Relaxed structures from a DFT study of these cases:
- butyltrihydroxysilane adsorbed on amorphous SiO2 with 4.1 OH per nm²
- the reaction Si(nBu)(OH)3 → C4H11O3Si* + H* (by O-H scission, opening one of the surface's Si-O bonds; Si(nBu)(OH)3 = butyltrihydroxysilane) on amorphous SiO2 with 4.1 OH per nm²
- the reaction O-H* + Si(nBu)(OH)3 → O-Si(nBu)(OH)2* + H2O (Si(nBu)(OH)3 = butyltrihydroxysilane) on amorphous SiO2 with 4.1 OH per nm²
- the reaction OH* + Si(nBu)(OH)3 → C4H11O3Si* + H2O (Si(nBu)(OH)3 = butyltrihydroxysilane) on amorphous SiO2 with 4.1 OH per nm²

They can include metastable forms and reference structures, such as a clean host or a free molecule. Learned potentials proposed many of the starting structures, and made any amorphous part.

A slab (C4H22O62Si30), relaxed in r2SCAN+rVV10 with the first 34 atoms held:
118
Lattice="12.0481 0 0 -0.1842 12.0409 0 0 0 32.5" pbc="T T F"
H 6.495 8.504 6
H 1.397 2.37 6.221
H 5.891 4.253 6.189
H 11.44 11.547 6.236
O 0.269 11.59 6.618
O 0.771 2.226 6.933
O 8.161 3.645 7.092
H 10.634 4.226 7.212
Si 6.606 3.958 7.436
Si 6.571 8.685 7.449
Si 0.771 0.764 7.654
O 7.192 10.182 7.744
H 2.94 4.14 7.884
Si 9.444 3.98 8.027
O 5.941 2.668 8.148
O 7.549 7.546 8.092
O 5.076 8.57 8.086
O 2.237 0.405 8.21
O 6.488 5.182 8.481
O 9.145 0.083 8.704
O 11.695 0.874 8.784
O 9.067 5.368 8.81
O 3.884 10.753 8.875
O 9.703 2.679 8.951
Si 7.654 6.183 8.968
Si 7.948 10.878 9
Si 3.326 0.06 9.346
Si 10.2 1.178 9.301
Si 4.285 9.267 9.312
O 8.806 9.659 9.647
O 2.968 8.441 9.835
O 6.863 11.426 10.101
O 5.329 9.28 10.562
O 2.308 11.819 10.685
Si 3.016 4.297 9.331
O 3.024 5.893 9.459
O 4.473 1.164 9.662
Si 5.365 2.516 9.668
O 4.385 3.747 9.989
O 1.81 3.598 10.162
O 7.325 6.401 10.544
Si 2.853 7.02 10.572
O 6.532 2.636 10.804
O 10.353 1.084 10.899
Si 9.193 9.465 11.216
O 1.41 6.782 11.272
O 10.692 9.958 11.483
O 11.733 3.261 11.551
O 4.129 7.038 11.586
Si 1.298 3.307 11.675
O 8.991 7.952 11.719
Si 7.114 11.497 11.706
O 9.062 3.185 11.757
Si 10.46 2.346 11.916
Si 4.958 8.409 11.914
O 7.976 0.872 12.015
Si 7.629 2.445 11.983
Si 7.646 7.079 11.971
Si 2.003 0.279 12.138
O 8.181 10.365 12.101
O 1.952 1.913 12.223
O 0.325 11.777 12.336
O 6.406 8.007 12.479
O 1.673 4.57 12.655
Si 1.161 6.121 12.736
O 5.873 11.376 12.744
Si 11.456 10.538 12.78
O 3.989 9.275 12.867
O 7.9 6.075 13.215
O 11.68 6.189 13.288
O 0.293 9.299 13.317
O 2.74 11.615 13.274
O 10.714 1.797 13.402
O 7.179 2.772 13.509
O 1.966 7.142 13.724
O 10.405 11.164 13.859
Si 3.364 10.283 13.968
Si 1.183 8.433 14.365
Si 5.934 11.358 14.395
Si 10.353 0.626 14.461
Si 8.173 6.605 14.741
H 8.028 10.66 14.737
O 8.768 0.84 14.765
Si 7.481 1.842 14.826
Si 11.174 6.596 14.797
O 9.689 7.204 14.762
O 2.3 9.472 14.895
O 7.124 10.369 14.907
O 4.556 10.747 14.943
O 6.243 0.814 14.977
H 7.119 8.618 15.071
O 7.124 7.671 15.299
O 0.129 7.751 15.398
H 3.896 3.013 15.558
O 8.094 5.32 15.749
O 11.223 5.259 15.686
O 11.252 0.722 15.786
H 7.619 3.775 15.905
H 1.53 3.863 15.978
O 7.663 2.808 16.106
H 11.088 1.523 16.32
H 3.57 1.582 16.534
C 3.9 2.622 16.58
H 8.499 5.505 16.618
H 9.399 2.941 16.693
H 1.185 2.437 16.932
H 4.932 2.625 16.932
O 10.35 3.026 16.913
C 1.552 3.467 17.001
Si 11.015 4.506 17.11
C 2.997 3.45 17.485
H 3.366 4.481 17.537
C 0.615 4.295 17.901
O 9.915 5.477 17.883
H 1.041 5.294 18.056
H 3.03 3.059 18.508
H 9.701 5.28 18.798
H 0.534 3.833 18.89

A slab (C4H22O62Si30), relaxed in r2SCAN+rVV10 with the first 34 atoms held:
118
Lattice="12.0481 0 0 -0.1842 12.0409 0 0 0 32.5" pbc="T T F"
H 6.495 8.504 6
H 1.397 2.37 6.221
H 5.891 4.253 6.189
H 11.44 11.547 6.236
O 0.269 11.59 6.618
O 0.771 2.226 6.933
O 8.161 3.645 7.092
H 10.634 4.226 7.212
Si 6.606 3.958 7.436
Si 6.571 8.685 7.449
Si 0.771 0.764 7.654
O 7.192 10.182 7.744
H 2.94 4.14 7.884
Si 9.444 3.98 8.027
O 5.941 2.668 8.148
O 7.549 7.546 8.092
O 5.076 8.57 8.086
O 2.237 0.405 8.21
O 6.488 5.182 8.481
O 9.145 0.083 8.704
O 11.695 0.874 8.784
O 9.067 5.368 8.81
O 3.884 10.753 8.875
O 9.703 2.679 8.951
Si 7.654 6.183 8.968
Si 7.948 10.878 9
Si 3.326 0.06 9.346
Si 10.2 1.178 9.301
Si 4.285 9.267 9.312
O 8.806 9.659 9.647
O 2.968 8.441 9.835
O 6.863 11.426 10.101
O 5.329 9.28 10.562
O 2.308 11.819 10.685
Si 3.002 4.294 9.332
O 2.987 5.889 9.466
O 4.472 1.167 9.663
Si 5.362 2.522 9.671
O 4.376 3.752 9.985
O 1.799 3.581 10.157
O 7.321 6.428 10.532
Si 2.846 7.022 10.579
O 6.517 2.651 10.824
O 10.337 1.084 10.902
Si 9.208 9.476 11.212
O 1.41 6.794 11.303
O 10.703 9.981 11.481
O 11.729 3.251 11.568
O 4.14 7.024 11.571
Si 1.297 3.299 11.675
O 9.002 7.967 11.717
Si 7.108 11.484 11.704
O 9.046 3.173 11.788
Si 10.449 2.34 11.928
Si 4.96 8.399 11.909
O 7.93 0.871 12.037
Si 7.605 2.446 12.014
Si 7.656 7.091 11.962
Si 2.019 0.277 12.144
O 8.208 10.383 12.102
O 1.96 1.91 12.225
O 0.344 11.775 12.361
O 6.409 8.008 12.487
O 1.689 4.562 12.647
O 5.869 11.289 12.725
Si 1.175 6.109 12.761
O 3.957 9.247 12.844
Si 11.467 10.538 12.789
O 7.937 6.05 13.155
O 0.29 9.279 13.302
O 2.771 11.616 13.271
O 10.711 1.78 13.411
O 11.711 6.139 13.362
O 7.159 2.76 13.551
O 1.975 7.135 13.751
O 10.43 11.157 13.891
Si 3.366 10.265 13.957
Si 1.187 8.439 14.364
Si 5.946 11.257 14.375
Si 10.332 0.621 14.473
H 8.027 10.457 14.572
O 8.743 0.816 14.746
Si 8.224 6.44 14.725
Si 7.427 1.771 14.834
O 9.71 7.108 14.791
O 6.207 0.726 14.921
Si 11.217 6.587 14.869
O 2.288 9.486 14.89
O 7.134 10.265 14.88
O 4.573 10.657 14.939
H 7.074 8.375 15.116
O 7.127 7.434 15.342
O 0.141 7.788 15.42
H 7.657 4.412 15.585
O 8.328 5.104 15.61
O 11.167 0.766 15.841
O 11.327 5.325 15.898
O 7.496 2.672 16.163
H 11.01 1.614 16.303
H 0.073 5.282 16.436
H 10.19 3.893 16.503
O 10.046 3.028 16.924
Si 8.542 2.639 17.463
H 9.242 0.504 17.6
O 8.649 1.121 18.035
H 5.762 3.506 18.21
H 7.925 4.787 18.377
C 7.843 3.757 18.742
C 6.385 3.447 19.108
H 6.304 2.415 19.467
H 8.477 3.696 19.634
H 3.738 4.194 19.621
H 5.923 5.424 19.806
C 5.827 4.394 20.165
C 4.373 4.097 20.505
H 4.258 3.079 20.882
H 6.441 4.325 21.069
H 3.991 4.78 21.265

A slab (C4H22O62Si30), relaxed in r2SCAN+rVV10 with the first 34 atoms held:
118
Lattice="12.0481 0 0 -0.1842 12.0409 0 0 0 32.5" pbc="T T F"
H 6.495 8.504 6
H 1.397 2.37 6.221
H 5.891 4.253 6.189
H 11.44 11.547 6.236
O 0.269 11.59 6.618
O 0.771 2.226 6.933
O 8.161 3.645 7.092
H 10.634 4.226 7.212
Si 6.606 3.958 7.436
Si 6.571 8.685 7.449
Si 0.771 0.764 7.654
O 7.192 10.182 7.744
H 2.94 4.14 7.884
Si 9.444 3.98 8.027
O 5.941 2.668 8.148
O 7.549 7.546 8.092
O 5.076 8.57 8.086
O 2.237 0.405 8.21
O 6.488 5.182 8.481
O 9.145 0.083 8.704
O 11.695 0.874 8.784
O 9.067 5.368 8.81
O 3.884 10.753 8.875
O 9.703 2.679 8.951
Si 7.654 6.183 8.968
Si 7.948 10.878 9
Si 3.326 0.06 9.346
Si 10.2 1.178 9.301
Si 4.285 9.267 9.312
O 8.806 9.659 9.647
O 2.968 8.441 9.835
O 6.863 11.426 10.101
O 5.329 9.28 10.562
O 2.308 11.819 10.685
Si 3.002 4.293 9.332
O 2.986 5.889 9.466
O 4.472 1.167 9.664
Si 5.362 2.522 9.671
O 4.376 3.751 9.985
O 1.799 3.581 10.158
O 7.32 6.428 10.532
Si 2.846 7.022 10.578
O 6.517 2.65 10.825
O 10.337 1.084 10.902
Si 9.208 9.476 11.212
O 1.411 6.794 11.303
O 10.703 9.981 11.481
O 11.729 3.251 11.569
O 4.14 7.024 11.57
Si 1.297 3.299 11.676
O 9.001 7.968 11.717
Si 7.108 11.484 11.703
O 9.046 3.172 11.79
Si 10.449 2.339 11.929
Si 4.96 8.399 11.909
O 7.93 0.87 12.039
Si 7.604 2.446 12.015
Si 7.656 7.091 11.962
Si 2.019 0.277 12.144
O 8.208 10.383 12.102
O 1.959 1.909 12.225
O 0.345 11.772 12.363
O 6.409 8.008 12.487
O 1.689 4.562 12.647
O 5.868 11.288 12.724
Si 1.176 6.109 12.761
O 3.956 9.247 12.844
Si 11.466 10.537 12.79
O 7.937 6.05 13.153
O 0.287 9.276 13.303
O 2.772 11.617 13.271
O 10.712 1.778 13.411
O 11.711 6.139 13.361
O 7.158 2.759 13.553
O 1.975 7.135 13.751
O 10.429 11.156 13.892
Si 3.366 10.265 13.957
Si 1.186 8.438 14.365
Si 5.947 11.255 14.374
Si 10.332 0.62 14.474
H 8.026 10.447 14.551
O 8.743 0.817 14.747
Si 8.223 6.439 14.724
Si 7.426 1.77 14.835
O 9.709 7.106 14.791
O 6.207 0.724 14.922
Si 11.216 6.585 14.868
O 2.286 9.488 14.889
O 7.136 10.264 14.876
O 4.573 10.655 14.939
H 7.074 8.375 15.116
O 7.126 7.433 15.34
O 0.141 7.784 15.421
H 7.656 4.408 15.58
O 8.326 5.102 15.609
O 11.168 0.765 15.841
O 11.319 5.318 15.893
O 7.494 2.669 16.166
H 11.009 1.613 16.303
H 0.072 5.249 16.418
H 10.183 3.891 16.498
O 10.043 3.028 16.925
Si 8.539 2.639 17.467
H 9.25 0.507 17.618
O 8.648 1.123 18.043
H 5.757 3.378 18.277
H 7.862 4.78 18.348
C 7.836 3.758 18.742
C 6.406 3.391 19.16
H 6.388 2.373 19.565
H 8.499 3.748 19.615
H 3.737 4.001 19.72
H 5.85 5.37 19.78
C 5.824 4.354 20.189
C 4.4 3.992 20.589
H 4.358 2.991 21.023
H 6.469 4.365 21.074
H 3.999 4.692 21.323

A slab (C4H24O63Si30), relaxed in r2SCAN+rVV10 with the first 34 atoms held:
121
Lattice="12.0481 0 0 -0.1842 12.0409 0 0 0 32.5" pbc="T T F"
H 6.495 8.504 6
H 1.397 2.37 6.221
H 5.891 4.253 6.189
H 11.44 11.547 6.236
O 0.269 11.59 6.618
O 0.771 2.226 6.933
O 8.161 3.645 7.092
H 10.634 4.226 7.212
Si 6.606 3.958 7.436
Si 6.571 8.685 7.449
Si 0.771 0.764 7.654
O 7.192 10.182 7.744
H 2.94 4.14 7.884
Si 9.444 3.98 8.027
O 5.941 2.668 8.148
O 7.549 7.546 8.092
O 5.076 8.57 8.086
O 2.237 0.405 8.21
O 6.488 5.182 8.481
O 9.145 0.083 8.704
O 11.695 0.874 8.784
O 9.067 5.368 8.81
O 3.884 10.753 8.875
O 9.703 2.679 8.951
Si 7.654 6.183 8.968
Si 7.948 10.878 9
Si 3.326 0.06 9.346
Si 10.2 1.178 9.301
Si 4.285 9.267 9.312
O 8.806 9.659 9.647
O 2.968 8.441 9.835
O 6.863 11.426 10.101
O 5.329 9.28 10.562
O 2.308 11.819 10.685
Si 3.004 4.283 9.332
O 2.979 5.878 9.477
O 4.471 1.164 9.664
Si 5.367 2.516 9.669
O 4.379 3.745 9.99
O 1.8 3.549 10.142
O 7.32 6.417 10.535
Si 2.839 7.023 10.576
O 6.541 2.626 10.798
O 10.367 1.099 10.905
Si 9.197 9.467 11.212
O 1.396 6.821 11.288
O 10.687 9.993 11.474
O 11.746 3.269 11.612
O 4.132 7.024 11.572
Si 1.318 3.314 11.675
O 9 7.956 11.71
Si 7.11 11.489 11.705
O 9.056 3.17 11.807
Si 10.462 2.349 11.94
Si 4.962 8.393 11.905
O 7.974 0.86 12.026
Si 7.61 2.432 12.007
Si 7.656 7.077 11.967
Si 2.011 0.281 12.138
O 8.179 10.356 12.102
O 1.964 1.914 12.238
O 0.341 11.776 12.385
O 6.406 7.994 12.488
O 1.753 4.598 12.591
Si 1.192 6.128 12.749
O 5.867 11.332 12.729
O 3.964 9.259 12.834
Si 11.423 10.558 12.795
O 7.94 6.044 13.167
O 0.226 9.304 13.346
O 2.781 11.643 13.279
O 10.736 1.797 13.44
O 11.735 6.122 13.357
O 7.098 2.757 13.504
O 1.979 7.182 13.719
O 10.338 11.198 13.84
Si 3.374 10.263 13.95
Si 1.164 8.451 14.367
Si 5.949 11.289 14.383
Si 10.254 0.641 14.495
H -0.032 2.762 14.548
H 8.008 10.403 14.479
Si 8.261 6.47 14.721
O 9.716 7.212 14.716
O 8.711 0.956 14.796
H 3.551 3.553 14.764
Si 11.196 6.594 14.846
H 2.43 0.686 14.932
Si 7.349 1.872 14.871
O 2.264 9.519 14.866
O 7.133 10.28 14.863
O 4.569 10.676 14.934
O 6.193 0.744 14.953
O 0.568 3.33 15.053
H 4.442 5.981 15.058
H 7.07 8.36 15.133
O 7.134 7.418 15.35
O 0.148 7.761 15.42
O 1.735 0.997 15.522
H 11.705 4.556 15.638
O 8.384 5.123 15.625
H 12.025 0.504 15.821
C 3.287 3.505 15.828
O 11.103 5.32 15.836
O 11.089 0.77 15.866
H 9.303 4.978 15.929
Si 1.711 2.578 16.002
H 2.233 5.403 15.979
H 7.558 3.726 16.053
C 4.322 5.836 16.138
O 7.266 2.797 16.163
H 4.109 2.987 16.332
C 3.13 4.925 16.397
H 5.238 5.346 16.487
H 3.229 7.669 16.529
H 4.984 7.852 16.608
C 4.158 7.18 16.834
O 1.224 2.631 17.55
H 2.951 4.858 17.475
H 0.353 2.296 17.774
H 4.114 7.053 17.918
